Relaxed surfaces of Mg2CdTe3 (Cc)

Miller indices refer to the conventional cell with roughly a = 8.0 Å, b = 13.9 Å, c = 8.0 Å, beta = 109.5°. A slab's termination, or an adsorbate's site, needn't be the most stable one. Unless it was free, the lattice is the bulk crystal's, which may come from another functional.

A (010) slab (4 Cd, 8 Mg and 12 Te atoms), relaxed in r2SCAN+rVV10:
24
Lattice="7.9142 0 0 2.6377 7.4686 0 0 0 25.8143" pbc="T T F"
Te 7.983 2.813 6.996
Te 5.317 6.588 6.997
Mg 0.299 0.207 7.759
Cd 5.61 3.966 7.806
Mg 9.161 3.672 9.34
Mg 6.511 7.41 9.345
Te 9.133 6.459 9.511
Te 3.863 2.727 9.586
Te 7.836 2.778 11.668
Te 5.242 6.475 11.687
Mg 5.195 3.685 11.849
Cd 10.482 7.412 11.837
Cd 9.163 3.678 13.978
Mg 6.513 7.419 13.965
Te 3.924 2.74 14.127
Te 9.155 6.512 14.146
Te 5.181 6.461 16.228
Te 7.814 2.725 16.303
Mg 5.192 3.676 16.47
Mg 10.48 7.406 16.474
Cd 4.291 0.232 18.008
Mg 1.618 3.941 18.056
Te 3.998 2.854 18.818
Te 9.302 6.548 18.818

A (33-1) slab (10 Cd, 20 Mg and 30 Te atoms), relaxed in r2SCAN+rVV10 with the first 12 atoms held:
60
Lattice="7.9164 0 0 -0.0005 22.4057 0 0 0 23.5753" pbc="T T F"
Te 7.569 0.944 11.815
Mg 7.592 3.728 11.784
Te 2.292 4.678 11.816
Mg 2.308 7.462 11.78
Te 4.925 8.412 11.76
Mg 4.938 11.197 11.79
Te 7.568 12.108 11.764
Cd 7.576 14.936 11.788
Te 2.337 15.842 11.791
Cd 2.312 18.67 11.795
Te 4.981 19.615 11.792
Mg 4.949 22.4 11.796
Te 7.685 0.869 6.988
Te 2.417 4.564 6.989
Te 5.094 8.294 7.034
Te 7.727 12.073 7.046
Te 2.403 15.801 7.065
Te 5.054 19.527 7.062
Mg 0.027 3.475 7.725
Mg 5.316 22.148 7.723
Cd 2.684 7.192 7.791
Cd 5.339 10.93 7.81
Mg 0.024 14.691 7.763
Mg 2.673 18.416 7.75
Cd 0.928 0.049 9.409
Cd 3.574 3.768 9.42
Mg 6.23 7.48 9.429
Mg 0.959 11.224 9.412
Mg 3.585 14.962 9.411
Mg 6.22 18.701 9.425
Te 3.63 0.929 9.528
Te 6.273 4.687 9.523
Te 6.211 15.907 9.503
Te 0.941 19.612 9.505
Te 0.94 8.431 9.56
Te 3.58 12.171 9.566
Te 3.573 0.966 14.011
Te 6.217 4.678 14.009
Te 0.987 8.398 14.052
Te 3.635 12.149 14.061
Te 6.221 15.891 14.081
Mg 6.225 18.686 14.15
Te 0.937 19.635 14.076
Mg 0.948 0.022 14.153
Mg 3.588 3.757 14.163
Cd 6.202 7.517 14.172
Cd 0.936 11.238 14.172
Mg 3.592 14.941 14.157
Cd 0.058 3.465 15.78
Mg 0.028 14.668 15.826
Mg 2.657 18.399 15.809
Cd 5.322 22.125 15.773
Mg 2.675 7.213 15.853
Mg 5.313 10.939 15.86
Te 7.723 0.827 16.549
Te 2.456 4.589 16.544
Te 2.409 15.784 16.504
Te 5.048 19.485 16.523
Te 5.046 8.333 16.591
Te 7.684 12.066 16.582

A (101) slab (10 Cd, 20 Mg and 30 Te atoms), relaxed in r2SCAN+rVV10 with the first 12 atoms held:
60
Lattice="12.9276 0 0 0 13.713 0 0 0 23.5816" pbc="T T F"
Te 1.595 1.143 11.819
Te 8.073 1.17 11.762
Mg 6.455 3.435 11.792
Mg 12.919 3.422 11.792
Te 1.609 5.687 11.762
Te 8.059 5.713 11.819
Mg 6.465 7.996 11.784
Cd 12.923 8.007 11.794
Te 1.632 10.317 11.793
Te 8.096 10.252 11.793
Mg 0.001 12.574 11.784
Cd 6.459 12.563 11.794
Te 1.747 1.164 6.981
Te 8.211 5.693 6.981
Te 1.773 10.252 7.048
Te 8.237 10.317 7.048
Te 8.204 1.145 7.062
Te 1.74 5.711 7.062
Mg 0.432 3.43 7.739
Mg 6.896 3.426 7.739
Mg 0.433 7.99 7.757
Cd 6.931 8.004 7.779
Cd 0.467 12.565 7.779
Mg 6.897 12.579 7.757
Mg 9.651 1.142 9.414
Cd 3.148 1.159 9.413
Mg 3.188 5.714 9.414
Cd 9.612 5.697 9.413
Mg 3.181 10.274 9.427
Mg 9.644 10.295 9.427
Te 11.291 3.399 9.533
Te 4.828 3.458 9.533
Te 11.255 8.017 9.505
Te 4.791 12.552 9.505
Te 4.796 7.995 9.559
Te 11.26 12.574 9.559
Te 4.802 8.013 14.016
Te 11.266 12.556 14.016
Te 4.831 3.407 14.052
Te 11.294 3.45 14.052
Te 11.258 7.998 14.085
Te 4.794 12.571 14.085
Mg 3.19 1.149 14.154
Cd 9.615 1.151 14.179
Cd 3.151 5.705 14.179
Mg 9.654 5.708 14.154
Mg 3.185 10.284 14.158
Mg 9.649 10.285 14.158
Mg 0.436 3.432 15.847
Mg 6.899 3.425 15.847
Mg 0.438 7.991 15.836
Cd 6.942 8.002 15.786
Cd 0.478 12.568 15.786
Mg 6.902 12.578 15.836
Te 1.778 1.167 16.535
Te 8.242 5.689 16.535
Te 1.776 10.254 16.536
Te 8.24 10.315 16.536
Te 8.188 1.144 16.59
Te 1.724 5.712 16.59

A (13-3) slab (10 Cd, 20 Mg and 30 Te atoms), relaxed in r2SCAN+rVV10 with the first 12 atoms held:
60
Lattice="13.7091 0 0 -4.5666 12.9304 0 0 0 23.5869" pbc="T T F"
Cd 0.557 0.802 11.79
Mg 5.139 0.797 11.793
Mg 9.702 0.81 11.801
Te 2.874 2.42 11.824
Te 7.415 2.4 11.762
Te 11.962 2.441 11.791
Mg 0.558 7.266 11.794
Mg 5.144 7.267 11.796
Cd 9.706 7.278 11.797
Te 2.849 8.847 11.797
Te -1.69 8.911 11.795
Te 7.394 8.907 11.792
Te 2.849 2.535 7.004
Te 7.392 2.587 7.045
Te 2.849 9.001 6.988
Te 7.398 9.048 7.047
Te 12.023 2.585 7.051
Te -1.694 9.047 7.054
Mg 0.572 1.238 7.747
Mg 5.132 1.244 7.74
Mg 0.574 7.707 7.735
Mg 5.129 7.715 7.738
Cd 9.705 1.294 7.804
Cd 9.704 7.744 7.804
Cd 2.853 3.965 9.415
Mg 7.403 3.997 9.426
Mg 12.009 3.995 9.428
Cd 2.846 10.428 9.403
Mg -1.711 10.459 9.431
Mg 7.422 10.456 9.425
Te 0.553 5.641 9.531
Te 5.152 5.645 9.533
Te 9.706 5.575 9.539
Te -4.001 12.063 9.496
Te 0.547 12.103 9.532
Te 5.153 12.078 9.57
Te 0.562 5.594 14.018
Te 5.117 5.635 14.052
Te 9.717 5.614 14.09
Te -4.009 12.037 14.053
Te 0.554 12.099 14.054
Te 5.152 12.113 14.061
Cd 7.411 3.949 14.174
Mg 2.854 4.002 14.168
Mg 11.986 3.989 14.159
Cd 2.858 10.429 14.182
Mg -1.706 10.459 14.16
Mg 7.4 10.456 14.161
Mg 5.133 1.238 15.848
Cd 0.562 1.28 15.782
Cd 0.559 7.728 15.799
Mg 5.134 7.701 15.848
Mg 9.693 7.724 15.833
Mg 9.697 1.247 15.859
Te 2.871 2.583 16.539
Te 11.966 2.586 16.54
Te -1.743 9.049 16.537
Te 7.408 9.023 16.521
Te 7.41 2.528 16.594
Te 2.865 9.014 16.606

A (010) slab (6 Cd, 12 Mg and 18 Te atoms), relaxed in r2SCAN+rVV10 with the first 12 atoms held:
36
Lattice="7.9142 0 0 2.6377 7.4686 0 0 0 32.6708" pbc="T T F"
Mg 3.961 0.007 14.046
Te 3.999 2.791 14.05
Cd 1.333 3.736 14.057
Te 9.231 6.564 14.077
Mg 0.016 0.006 16.342
Mg 5.292 3.74 16.329
Te 5.272 6.525 16.303
Te 7.911 2.791 16.368
Cd 3.972 0.002 18.613
Te 3.955 2.83 18.594
Mg 1.322 3.741 18.624
Te 9.275 6.525 18.62
Te 8.091 2.885 6.999
Te 5.425 6.662 7.007
Mg 0.393 0.271 7.734
Cd 5.71 4.032 7.785
Mg 3.966 0.005 9.369
Mg 1.339 3.733 9.358
Te 9.229 6.523 9.484
Te 3.96 2.793 9.558
Te 7.944 2.85 11.701
Te 5.349 6.547 11.726
Cd 0.037 0.017 11.788
Mg 5.301 3.755 11.802
Mg 0.025 0.021 20.868
Te 7.987 2.812 20.945
Cd 5.313 3.751 20.882
Te 5.306 6.584 20.97
Te 9.235 6.527 23.113
Te 3.953 2.788 23.187
Mg 1.328 3.739 23.301
Mg 6.615 7.467 23.313
Cd 0.434 0.298 24.886
Mg 5.669 4.006 24.937
Te 8.063 2.928 25.664
Te 5.453 6.619 25.672
